Relaxed structures: amorphous SiO2/HfO2 with an oxide layer of 75% Bi and 25% Th

Each slab has the added oxide between SiO2 below and HfO2 above. Learned potentials melted, quenched and relaxed it. DFT then relaxed only its middle, for up to 12 steps.

A slab (Bi6Hf24O109Si24Th2), relaxed in r2SCAN:
165
Lattice="10.5 0 0 0 10.5 0 0 0 30" pbc="T T F"
O 7.487 4.775 5.363
O 4.785 4.361 5.472
O 6.222 2.207 5.635
O 2.153 3.563 5.832
O 9.976 4.324 5.796
O 9.567 6.902 5.828
Si 6.265 3.812 5.921
O 1.538 8.068 6.048
O 0.274 1.742 6.122
Si 8.825 5.439 6.125
O 9.984 9.557 6.217
O 6.051 10.086 6.195
O 8.296 1.01 6.288
Si 0.625 3.317 6.366
Si 3.409 4.463 6.355
O 2.889 5.972 6.377
O 4.306 8.141 6.452
Si 6.728 1.001 6.619
Si 10.488 8.053 6.566
Si 9.77 0.587 6.709
Si 2.859 7.511 6.816
Si 5.507 8.925 7.198
O 6.395 3.799 7.541
O 8.242 5.737 7.612
O 6.797 7.999 7.636
O 0.604 3.731 7.92
O 3.838 4.085 7.889
O 6.477 1.127 8.246
O 0.049 7.833 8.217
O 9.853 0.628 8.316
Si 7.15 6.618 8.429
O 2.609 7.785 8.4
O 4.895 9.647 8.516
Si 5.287 4.387 8.551
O 5.663 5.964 8.617
Si 5.406 0.512 9.274
Si 1.203 8.02 9.273
O 4.087 1.431 9.55
Si 1.032 3.299 9.482
Si 0.186 0.386 9.668
O 1.104 1.695 9.737
O 1.206 9.589 9.733
O 8.046 6.861 9.792
O 2.533 3.701 9.889
O 5.167 3.741 10.025
Si 3.814 2.836 10.374
O 0.461 7.07 10.388
O 6.227 0.325 10.633
O 0.054 3.927 10.602
Si 9.339 6.972 10.822
O 9.639 0.275 10.867
O 9.035 8.314 11.636
Bi 3.433 9.4 11.839
O 3.688 2.596 11.941
O 9.278 5.717 11.854
Si 10.46 4.606 12.093
Si 9.299 9.825 12.145
Si 6.346 0.057 12.254
O 2.67 7.548 12.27
O 5.477 9.167 12.4
O 1.317 5.327 12.54
O 7.869 10.282 12.722
O 5.786 1.265 13.105
Bi 5.189 3.292 13.233
O 10.066 3.535 13.248
Si 2.444 6.266 13.238
O 0.022 9.856 13.169
O 3.845 5.454 13.401
O 3.09 10.053 13.745
Bi 6.445 7.15 13.968
Bi 0.858 0.327 14.822
Si 9.793 3.233 14.845
O 2.116 6.521 14.843
O 4.875 8.206 14.875
O 4.016 3.244 14.963
Si 3.998 9.574 15.048
O 9.447 1.643 15.086
O 5.755 5.576 15.238
O 8.641 4.203 15.38
O 7.908 7.261 15.456
O 4.865 0.281 15.616
Hf 3.81 5.323 15.568
O 0.691 3.4 15.722
O 0.244 9.256 16.065
O 2.824 9.28 16.108
O 7.705 9.854 16.294
Hf 9 8.371 16.698
O 6.591 2.929 16.789
Bi 7.345 4.948 16.896
Hf 1.784 7.767 16.934
Th 4.442 2.036 16.992
O 3.498 6.725 17.024
O 2.087 1.661 17.231
Th 8.097 1.276 17.309
Si 0.991 2.885 17.264
O 10.39 6.915 17.252
O 4.026 4.278 17.351
Bi 5.922 8.705 17.538
O 10.246 1.992 17.873
O 6.002 0.384 18.038
O 1.353 4.192 18.125
O 7.854 8.002 18.339
O 8.926 4.449 18.484
O 9.412 10.008 18.481
O 1.852 9.155 18.593
Hf 0.719 0.32 18.897
Hf 3.625 5.521 18.944
O 5.448 6.283 18.946
O 1.872 6.608 18.866
Hf 0.057 5.572 18.969
O 4.485 2.138 19.323
O 7.571 1.942 19.55
O 5.358 9.04 19.597
Hf 5.745 0.576 20.039
O 1.392 1.847 19.956
O 10.374 7.318 20.166
Hf 8.773 8.683 20.228
Hf 8.599 3.51 20.316
Hf 1.746 8.095 20.354
O 3.536 4.352 20.595
O 3.522 7.146 20.633
O 10.46 4.588 20.693
Hf 5.595 7.317 20.654
O 0.365 9.847 20.702
Hf 3.034 2.319 20.755
O 7.236 4.645 20.846
O 7.512 7.349 20.842
O 7.401 10.129 20.823
O 3.828 0.345 20.903
O 2.02 3.432 22.418
O 5.522 3.428 22.416
O 9.017 3.43 22.415
O 2.024 8.681 22.422
O 5.517 8.68 22.416
O 9.019 8.679 22.419
O 2.019 0.709 22.614
O 5.517 0.708 22.615
O 9.019 0.706 22.612
O 2.02 5.96 22.613
O 5.52 5.957 22.61
O 9.02 5.958 22.613
Hf 0.269 4.846 22.9
Hf 3.769 4.845 22.899
Hf 7.269 4.845 22.899
Hf 0.269 10.096 22.903
Hf 3.768 10.094 22.904
Hf 7.267 10.095 22.901
Hf 2.019 2.182 24.003
Hf 5.519 2.182 24.003
Hf 9.018 2.183 24
Hf 2.021 7.431 24.005
Hf 5.52 7.431 24.001
Hf 9.02 7.431 24.004
O 0.268 1.037 24.427
O 3.767 1.035 24.429
O 7.269 1.036 24.425
O 0.266 3.478 24.374
O 3.77 3.477 24.374
O 7.269 3.479 24.377
O 0.27 6.286 24.427
O 3.771 6.284 24.425
O 7.27 6.286 24.425
O 0.268 8.727 24.378
O 3.772 8.726 24.38
O 7.267 8.728 24.375

A slab (Bi6Hf24O109Si24Th2), relaxed in r2SCAN:
165
Lattice="10.5 0 0 0 10.5 0 0 0 30" pbc="T T F"
O 8.751 1.072 5.342
O 0.899 1.515 5.459
O 9.747 3.645 5.55
O 7.981 8.925 5.62
O 6.188 0.344 5.82
O 9.071 6.394 5.826
O 3.649 1.097 5.874
Si 9.928 2.061 5.93
Si 7.746 10.481 6.059
O 7.373 4.471 6.199
Si 8.949 4.845 6.331
Si 2.13 1.106 6.457
Si 8.864 7.868 6.501
O 10.311 8.581 6.58
Si 5.07 1.144 6.672
O 5.533 2.681 6.838
O 1.906 10.106 7.034
Si 6.373 3.944 7.349
O 9.815 1.931 7.559
O 2.064 2.247 7.591
O 8.029 0.079 7.665
O 5.334 5.141 7.69
Si 0.784 9.171 7.717
O 9.45 4.824 7.888
O 8.181 7.773 7.986
O 4.922 0.519 8.172
O 1.421 7.861 8.403
Si 9.256 0.728 8.498
O 7.304 3.575 8.643
O 10.433 10.126 8.729
O 3.167 4.187 8.839
Si 4.35 5.271 8.958
O 3.718 6.763 9.038
Si 2.384 2.801 9.054
Si 8.516 4.509 9.175
Si 7.952 7.476 9.519
Si 2.325 7.352 9.649
Si 4.695 0.915 9.736
O 7.962 5.894 9.75
O 3.306 1.732 9.837
O 8.862 1.109 10.002
O 1.159 3.079 10.056
O 6.565 7.955 10.217
O 5.217 4.987 10.271
O 9.135 8.238 10.302
O 5.915 1.754 10.367
O 9.26 3.84 10.397
O 1.465 6.33 10.572
O 2.699 8.535 10.664
O 4.598 10.152 10.71
Si 0.095 3.482 11.195
Si 9.122 0.984 11.597
Si 3.799 9.153 11.666
Si 5.739 4.85 11.774
Si 6.442 7.708 11.831
Si 6.312 2.006 11.937
Si 9.248 8.493 11.896
O 10.212 2.127 12.045
O 6.705 3.586 11.968
Si 0.966 6.271 12.142
O 9.757 10.045 12.082
O 0.499 4.678 12.217
O 6.567 6.156 12.231
O 7.694 1.201 12.304
O 4.97 8.18 12.3
O 10.212 7.314 12.418
O 7.736 8.422 12.53
O 4.407 4.724 12.688
O 5.139 1.615 12.951
O 3.035 9.582 13.006
O 2.041 6.66 13.251
Bi 1.593 0.546 13.931
Si 4.458 4.56 14.288
O 3.411 3.396 14.831
O 5.901 4.054 14.827
Th 2.88 7.911 14.933
O 1.006 9.24 14.882
Bi 4.819 1.738 15.129
O 4.019 5.896 15.084
O 3.111 0.491 15.361
O 10.346 1.145 15.457
Bi 10.031 3.099 16.072
O 1.941 6.833 16.568
O 8.593 9.099 16.75
Bi 10.496 9.944 16.846
Bi 6.53 4.492 17
Th 2.928 4.825 17.041
O 5.069 8.402 16.995
Bi 6.641 9.888 17.059
O 8.43 2.527 17.24
O 4.976 2.966 17.232
O 1.295 3.059 17.247
O 4.907 5.697 17.722
O 10.223 0.972 18.936
Hf 4.893 7.541 18.852
O 6.83 8.825 18.883
O 6.611 0.969 18.962
O 3.151 3.58 19.043
O 2.878 6.156 19.029
O 6.96 6.32 19.04
O 3.096 8.674 18.99
O 10.247 8.785 19.032
O 3.188 1.067 19.1
O 6.697 3.577 19.064
O 10.175 6.29 19.117
O 10.137 3.497 19.18
Hf 1.405 2.394 19.347
Hf 4.882 2.363 19.313
Hf 8.442 2.401 19.341
Hf 1.414 7.579 19.471
Hf 8.527 7.586 19.458
O 4.988 9.037 20.541
Hf 3.235 10.134 20.527
Hf 10.16 4.927 20.633
Hf 3.209 4.958 20.645
Hf 6.653 5.022 20.597
Hf 6.661 10.191 20.593
Hf 10.214 10.234 20.587
O 1.447 3.838 20.829
O 4.929 3.784 20.794
O 8.44 9.076 20.827
O 8.375 3.863 20.851
O 4.908 6.336 20.893
O 1.449 9.085 20.863
O 1.359 1.121 21.011
O 4.979 1.067 21.023
O 8.445 1.108 20.975
O 1.427 6.378 21.1
O 8.46 6.391 21.093
O 3.178 5.221 22.714
O 6.68 5.222 22.712
O 10.186 5.229 22.717
O 3.18 10.473 22.709
O 6.684 10.472 22.71
O 10.179 10.478 22.712
O 3.181 2.499 22.906
O 6.683 2.498 22.906
O 10.182 2.506 22.903
O 3.181 7.748 22.908
O 6.683 7.748 22.907
O 10.183 7.754 22.905
Hf 1.429 1.387 23.192
Hf 4.931 1.385 23.193
Hf 8.433 1.386 23.195
Hf 1.431 6.635 23.2
Hf 4.931 6.635 23.197
Hf 8.434 6.637 23.196
Hf 3.181 3.97 24.297
Hf 6.682 3.97 24.295
Hf 10.182 3.972 24.298
Hf 3.183 9.222 24.294
Hf 6.683 9.221 24.295
Hf 10.183 9.224 24.296
O 1.43 0.016 24.664
O 4.931 0.014 24.666
O 8.43 0.015 24.67
O 1.43 2.822 24.721
O 4.932 2.822 24.72
O 8.434 2.823 24.723
O 1.432 5.265 24.677
O 4.93 5.263 24.67
O 8.429 5.264 24.667
O 1.432 8.075 24.724
O 4.932 8.073 24.72
O 8.433 8.073 24.723

A slab (Bi6Hf24O109Si24Th2), relaxed in r2SCAN:
165
Lattice="10.5 0 0 0 10.5 0 0 0 30" pbc="T T F"
O 8.5 3.417 5.009
O 6.526 1.433 5.528
Si 7.221 2.867 5.929
O 3.839 0.305 6.097
O 5.876 3.805 6.142
Si 9.366 3.855 6.399
Si 5.399 0.698 6.494
O 0.466 3.497 6.619
O 9.153 5.465 6.551
O 6.089 9.77 6.762
O 1.533 9.385 6.948
Si 2.679 0.043 7.245
O 3.312 3.668 7.242
O 8.234 2.994 7.281
O 7.688 7.738 7.339
O 1.906 1.447 7.477
Si 1.785 3.06 7.544
Si 4.943 3.433 7.452
O 5.182 1.82 7.684
Si 8.811 6.591 7.672
O 10.291 7.312 7.864
Si 6.584 8.789 7.929
Si 1.046 8.331 8.127
O 5.672 4.279 8.632
O 2.461 7.602 8.57
O 5.242 8.067 8.552
O 3.459 9.999 8.591
O 8.081 5.749 8.869
O 1.367 3.552 9.04
O 7.314 9.8 8.978
Si 3.756 8.474 9.123
O 0.505 9.265 9.341
Si 6.823 4.949 9.579
O 7.347 3.617 10.354
Si 1.626 3.603 10.64
O 6.167 6.048 10.588
Si 7.553 9.859 10.579
O 3.716 8.366 10.704
Si 0.091 8.957 10.86
O 7.234 0.9 10.975
O 0.141 7.329 11.034
O 1.769 5.162 11.147
O 9.075 9.529 11.062
O 2.87 2.737 11.207
O 6.593 8.729 11.241
O 0.34 2.968 11.406
Si 7.241 2.442 11.452
Si 6.366 7.182 11.764
Si 0.717 6.134 11.927
O 1.075 9.628 11.933
O 3.939 0.498 12.168
O 9.969 5.178 12.344
O 8.543 2.683 12.365
Si 3.061 1.787 12.545
O 6.015 2.669 12.459
Si 9.857 3.57 12.537
O 7.78 6.752 12.471
Bi 3.416 9.02 12.626
O 5.124 7.184 12.793
O 1.491 6.758 13.264
O 1.722 1.469 13.364
Bi 0.002 0.405 13.627
O 3.856 2.715 13.677
Si 5.481 2.554 13.987
Bi 4.122 5.245 14.02
Si 8.276 6.737 14.003
O 10.11 3.285 14.117
O 9.734 7.413 14.218
Si 0.804 7.602 14.543
O 1.092 9.218 14.526
O 8.345 5.239 14.596
O 5.762 4.007 14.727
O 5.854 1.24 14.793
O 7.184 7.609 14.788
O 4.899 9.084 15.19
Si 9.311 4.122 15.301
O 3.005 4.739 15.748
Si 5.858 7.88 15.676
O 0.11 0.837 15.765
O 4.907 6.508 15.763
O 1.605 7.284 15.913
O 0.005 4.764 16.149
O 8.278 3.313 16.249
O 2.869 0.41 16.547
Bi 5.005 0.304 16.57
Hf 0.967 9.865 16.666
O 9.759 8.747 16.779
O 4.711 2.636 16.906
Bi 2.609 2.8 16.867
Hf 3.076 6.389 17.088
O 6.462 8.131 17.144
Th 6.267 4.348 17.252
O 8.499 6.07 17.732
Bi 8.859 1.497 17.836
Hf 8.341 8.098 17.976
Hf 10.238 5.122 18.098
O 4.37 5.197 18.22
O 1.766 5.391 18.291
O 0.355 0.132 18.421
O 3.215 7.854 18.408
O 7.061 2.697 18.563
O 10.196 3.192 18.597
O 7.729 10.05 18.641
O 2.978 3.008 19.038
O 9.994 8.144 19.475
O 3.342 10.187 19.709
O 6.73 4.96 19.793
O 7.172 7.815 19.831
Hf 3.164 4.919 19.957
O 9.043 1.393 20.131
O 10.108 5.319 20.166
Hf 10.371 10.251 20.296
Hf 3.313 8.296 20.353
Hf 6.878 9.881 20.428
O 5.872 1.148 20.52
Hf 6.771 3.006 20.545
O 4.485 6.464 20.584
O 2.045 6.562 20.61
Th 3.381 1.553 20.677
Hf 10.352 3.023 20.655
O 1.063 1.296 20.832
Hf 6.36 6.486 20.933
Hf 0.198 7.035 20.908
O 4.859 3.701 21.147
O 1.708 3.864 21.209
O 1.381 8.982 21.209
O 5.165 8.964 21.225
O 8.519 3.675 21.333
O 8.63 9.504 21.318
O 3.291 2.51 22.871
O 6.787 2.514 22.873
O 10.293 2.518 22.869
O 3.292 7.762 22.862
O 6.792 7.765 22.866
O 10.292 7.767 22.87
O 3.292 5.036 23.058
O 6.793 5.04 23.061
O 10.291 5.044 23.067
O 3.293 10.288 23.064
O 6.794 10.293 23.059
O 10.293 10.293 23.056
Hf 1.542 9.176 23.348
Hf 5.044 9.175 23.348
Hf 8.543 9.176 23.349
Hf 1.539 3.925 23.353
Hf 5.042 3.921 23.352
Hf 8.543 3.928 23.354
Hf 3.293 6.509 24.446
Hf 6.793 6.512 24.449
Hf 3.293 1.259 24.455
Hf 6.793 1.258 24.454
Hf 10.294 1.26 24.451
Hf 10.293 6.514 24.455
O 1.538 2.553 24.827
O 5.038 2.554 24.831
O 8.544 2.552 24.825
O 1.544 7.804 24.821
O 5.042 7.804 24.82
O 8.542 7.806 24.822
O 1.541 0.11 24.877
O 5.045 0.112 24.876
O 8.543 0.111 24.877
O 1.544 5.363 24.878
O 5.042 5.363 24.872
O 8.54 5.364 24.883

A slab (Bi6Hf24O109Si24Th2), relaxed in r2SCAN:
165
Lattice="10.5 0 0 0 10.5 0 0 0 29" pbc="T T F"
O 8.848 3.365 5.031
O 1.021 2.878 5.051
O 9.662 0.844 5.182
O 3.728 3.622 5.217
O 1.872 5.429 5.238
O 8.934 8.699 5.179
O 8.555 5.945 5.261
O 5.6 1.878 5.519
O 6.349 4.383 5.513
Si 10.038 2.383 5.571
Si 2.183 3.877 5.647
Si 7.954 4.515 5.777
O 3.03 7.819 5.865
Si 8.817 10.15 5.914
Si 5.149 3.364 5.965
Si 9.135 7.288 5.98
O 4.617 9.996 6.034
O 7.244 10.468 6.03
Si 1.817 6.752 6.193
O 0.26 7.228 6.158
Si 5.798 0.552 6.41
Si 4.233 8.568 6.7
O 5.679 7.827 6.895
O 10.024 2.492 7.199
O 2.139 3.711 7.268
O 8.223 7.359 7.339
O 8.171 4.303 7.393
O 9.385 9.998 7.415
O 4.959 3.397 7.593
O 2.187 6.271 7.705
O 5.723 0.973 7.992
Si 9.48 3.697 8.141
Si 6.803 7.678 8.064
O 0.044 4.913 8.244
O 3.749 8.803 8.214
O 1.15 9.013 8.212
Si 1.66 4.864 8.3
Si 5.231 2.29 8.746
Si 10.202 9.527 8.696
O 6.456 6.329 8.906
O 6.716 8.935 9.067
Si 2.471 8.753 9.191
O 10.306 0.462 9.508
O 3.951 1.765 9.569
O 9.005 3.314 9.631
O 6.376 2.757 9.759
O 2.162 4.802 9.829
O 9.568 8.513 9.823
O 2.559 7.423 10.111
O 2.577 10.042 10.178
Si 6.035 6.021 10.434
Si 3.767 0.544 10.636
Si 7.633 3.346 10.565
O 4.506 5.525 10.56
Si 6.278 9.019 10.643
Si 2.931 5.947 10.741
O 5.103 10.11 10.845
O 7.096 4.863 10.98
O 6.027 7.491 11.17
Bi 10.255 1.45 11.31
Si 9.116 8.824 11.367
O 7.619 9.519 11.404
O 8.154 2.332 11.722
O 3.29 1.307 11.945
O 9.112 7.435 12.185
O 9.9 10.02 12.154
O 2.498 5.97 12.275
O 1.677 3.034 13.223
Si 3.125 2.268 13.261
O 4.259 3.421 13.441
Si 9.086 6.834 13.731
Bi 6.451 3.473 13.822
O 6.112 9.334 13.979
O 7.942 5.749 14.062
Bi 2.012 5.156 14.161
O 0.111 6.386 14.157
Th 7.974 10.401 14.262
O 3.156 1.158 14.451
O 8.792 8.095 14.741
O 6.066 1.662 14.899
O 8.637 2.099 14.917
Bi 4.426 8.636 14.907
O 10.194 10.305 14.926
Bi 0.892 1.559 15.558
O 5.322 6.888 15.619
O 6.438 4.106 15.801
Th 0.394 8.421 15.927
O 2.229 6.878 15.985
Hf 4.39 1.573 16.126
Bi 7.14 6.111 16.185
O 2.951 3.023 16.273
O 1.743 10.267 16.424
O 7.595 10.485 16.44
O 4.39 10.108 16.498
Hf 7.663 2.18 16.653
O 5.852 1.928 17.582
O 8.333 3.835 17.621
O 0.838 2.037 17.699
O 9.522 8.568 17.806
O 1.258 4.966 17.894
Hf 2.665 6.572 17.959
O 1.447 8.282 17.994
O 3.901 4.93 18.108
O 8.795 1.305 18.223
O 3.511 1.399 18.195
O 3.921 8.229 18.174
Hf 2.783 9.938 18.15
Hf 2.494 3.269 18.253
Hf 7.97 9.804 18.314
O 6.793 8.157 18.383
Si 7.793 3.947 19.135
O 7.017 5.39 19.123
Hf 10.448 1.465 19.431
O 1.198 10.346 19.43
Hf 5.202 1.46 19.51
Hf 0.115 8.389 19.579
Hf 5.321 8.518 19.596
O 6.453 10.387 19.572
Hf 5.173 4.869 19.67
Hf 0.295 5.096 19.698
O 6.557 3.078 19.771
O 1.56 6.66 19.809
O 1.169 3.189 19.871
O 3.969 3.182 20.038
O 9.122 3.549 20.02
O 9.475 6.672 20.025
O 9.253 10.02 20.047
O 3.992 10.158 20.01
O 4.421 6.678 20.126
O 5.224 1.448 21.742
O 10.472 1.445 21.722
O 5.222 4.946 21.741
O 10.472 4.94 21.726
O 5.225 8.442 21.74
O 10.472 8.445 21.724
O 2.696 1.444 21.929
O 7.943 1.441 21.926
O 2.698 4.94 21.932
O 7.943 4.942 21.919
O 2.699 8.445 21.931
O 7.944 8.441 21.916
Hf 3.814 3.192 22.227
Hf 9.061 3.192 22.204
Hf 3.815 6.693 22.224
Hf 9.063 6.692 22.204
Hf 3.813 10.195 22.224
Hf 9.061 10.191 22.203
Hf 1.22 1.442 23.312
Hf 6.479 1.44 23.323
Hf 1.224 4.939 23.314
Hf 6.48 4.941 23.321
Hf 1.224 8.443 23.312
Hf 6.481 8.439 23.319
O 2.372 3.189 23.748
O 5.185 3.196 23.701
O 7.628 3.193 23.737
O 10.43 3.191 23.679
O 2.37 6.692 23.741
O 5.184 6.693 23.7
O 7.628 6.692 23.735
O 10.431 6.693 23.678
O 2.369 10.192 23.745
O 5.184 10.195 23.695
O 7.627 10.186 23.737
O 10.428 10.197 23.677

A slab (Bi6Hf24O109Si24Th2), relaxed in r2SCAN:
165
Lattice="10.5 0 0 0 10.5 0 0 0 30" pbc="T T F"
O 0.058 4.29 5.282
O 0.013 8.662 5.274
O 9.067 2.102 5.391
O 8.322 10.027 5.353
O 1.52 6.485 5.525
O 8.272 7.332 5.548
O 2.605 4.09 5.647
O 2.578 8.879 5.614
O 6.614 1.457 5.672
O 8.034 4.657 5.745
Si 9.034 8.709 5.924
Si 8.101 0.973 6.027
Si 9.26 3.594 5.951
Si 1.323 4.971 6.022
Si 1.286 8.006 6.003
O 4.821 10.1 6.037
O 4.25 2.17 6.131
O 4.728 7.453 6.168
Si 5.319 1.043 6.527
O 4.949 4.838 6.47
Si 3.943 8.838 6.464
Si 3.852 3.66 6.56
Si 8.076 6.075 6.551
Si 5.199 6.271 7.174
O 6.773 6.34 7.435
O 9.126 8.83 7.548
O 8.233 0.871 7.65
O 9.481 3.463 7.568
O 1.112 4.947 7.65
O 9.29 6.03 7.633
O 1.049 8.034 7.615
O 3.565 8.89 8.043
O 5.707 0.946 8.118
O 3.523 3.583 8.12
Si 10.117 4.784 8.272
O 4.507 6.543 8.622
Si 10.39 8.672 8.551
Si 7.152 0.854 8.869
O 1.491 1.993 8.897
O 0.403 10.119 9.127
Si 3.924 7.952 9.305
Si 2.76 2.934 9.353
O 7.384 2.154 9.808
O 10.188 4.798 9.833
O 7.287 9.998 9.751
Si 0.706 0.974 9.939
O 10.039 7.798 9.857
O 4.993 8.833 10.072
O 3.741 2.014 10.284
O 2.304 4.171 10.285
Bi 6.797 5.374 10.258
O 2.76 7.538 10.317
O 9.833 1.6 10.53
O 6.982 7.402 10.732
Si 6.463 8.948 10.735
Si 8.417 2.149 11.089
O 1.675 0.829 11.262
O 8.576 3.762 11.434
Si 9.85 4.755 11.409
Si 9.936 7.732 11.502
Si 3.07 1.556 11.715
O 5.791 4.564 11.746
O 9.311 6.21 11.814
Si 2.184 4.343 11.893
Si 2.505 7.364 11.939
O 0.936 7.712 12.116
O 9.013 8.821 12.163
O 6.245 9.578 12.188
O 0.595 4.235 12.255
O 2.736 5.783 12.308
O 7.721 1.526 12.363
O 2.885 3.011 12.536
O 4.04 0.753 12.663
O 3.474 8.273 12.819
Th 5.897 2.784 13.396
Hf 4.677 9.581 13.783
Bi 7.901 9.901 13.792
Bi 6.866 6.323 14.016
O 7.555 3.839 14.234
O 5.017 5.267 14.291
O 5.986 0.653 14.506
O 6.233 8.396 14.462
O 5.007 3.023 15.476
O 3.665 9.869 15.512
O 0.347 4.211 15.725
Si 4.605 4.62 15.748
O 8.107 6.326 15.714
O 8.907 9.149 15.773
O 9.433 1.754 15.959
Bi 1.347 2.218 16.104
Bi 8.71 3.829 16.117
O 3.042 4.734 16.086
O 0.622 7.208 16.109
O 5.627 5.287 16.791
Th 5.126 0.963 16.854
Hf 9.298 7.394 16.877
Hf 1.351 5.553 16.97
Hf 9.107 0.145 17.139
Bi 2.328 9.137 17.149
O 3.242 1.994 17.235
O 0.809 0.281 17.274
O 7.168 0.516 17.567
O 7.282 3.212 17.925
O 1.24 3.165 18.087
O 10.153 5.874 18.085
O 2.521 6.585 18.23
O 9.258 8.854 18.324
O 3.943 9.863 18.352
Hf 6.372 4.859 18.594
O 9.129 1.01 19.047
O 5.141 1.974 18.972
O 7.753 6.211 18.957
Hf 3.277 2.883 19.093
O 4.488 4.552 19.186
Hf 7.215 1.847 19.52
Hf 0.286 2.031 19.625
O 4.96 7.469 19.726
O 9.689 3.683 19.867
Hf 9.376 5.671 20.02
Hf 3.426 6.15 19.954
O 2.271 1.656 20.21
Hf 4.678 9.333 20.176
O 6.324 0.078 20.267
Hf 9.608 9.188 20.277
O 6.848 3.823 20.408
O 2.265 4.353 20.48
O 10.345 7.436 20.494
O 0.538 10.437 20.465
O 2.473 7.398 21.046
O 8.094 1.587 21.467
O 3.377 9.906 21.64
O 0.223 2.093 21.732
O 10.459 5.312 21.861
O 8.215 6.401 21.892
O 8.387 9.232 21.948
O 4.798 5.615 22.008
O 5.703 8.989 22.089
Hf 1.591 0.439 22.289
Hf 1.306 3.784 22.254
Hf 6.29 4.097 22.275
Hf 6.732 0.335 22.357
O 5.595 2.175 22.429
Hf 1.198 7.046 22.511
O 0.74 9.014 22.625
O 2.619 2.335 22.781
Hf 6.869 7.518 23.037
Hf 9.289 2.02 23.199
O 7.923 3.515 23.321
O 2.234 5.241 23.26
Hf 9.078 5.328 23.417
Hf 4.077 9.155 23.492
O 6.8 5.591 23.723
O 2.781 7.568 23.718
Hf 9.462 9.299 23.658
O 0.11 0.57 23.81
O 10.386 3.708 23.842
Hf 4.088 5.828 23.823
O 8.112 0.476 23.865
Hf 4.205 1.925 23.862
O 10.161 6.988 23.902
O 2.883 0.217 24.022
O 5.396 0.236 23.983
O 4.535 3.875 24.337
O 5.166 7.541 24.256
O 7.928 8.276 24.429
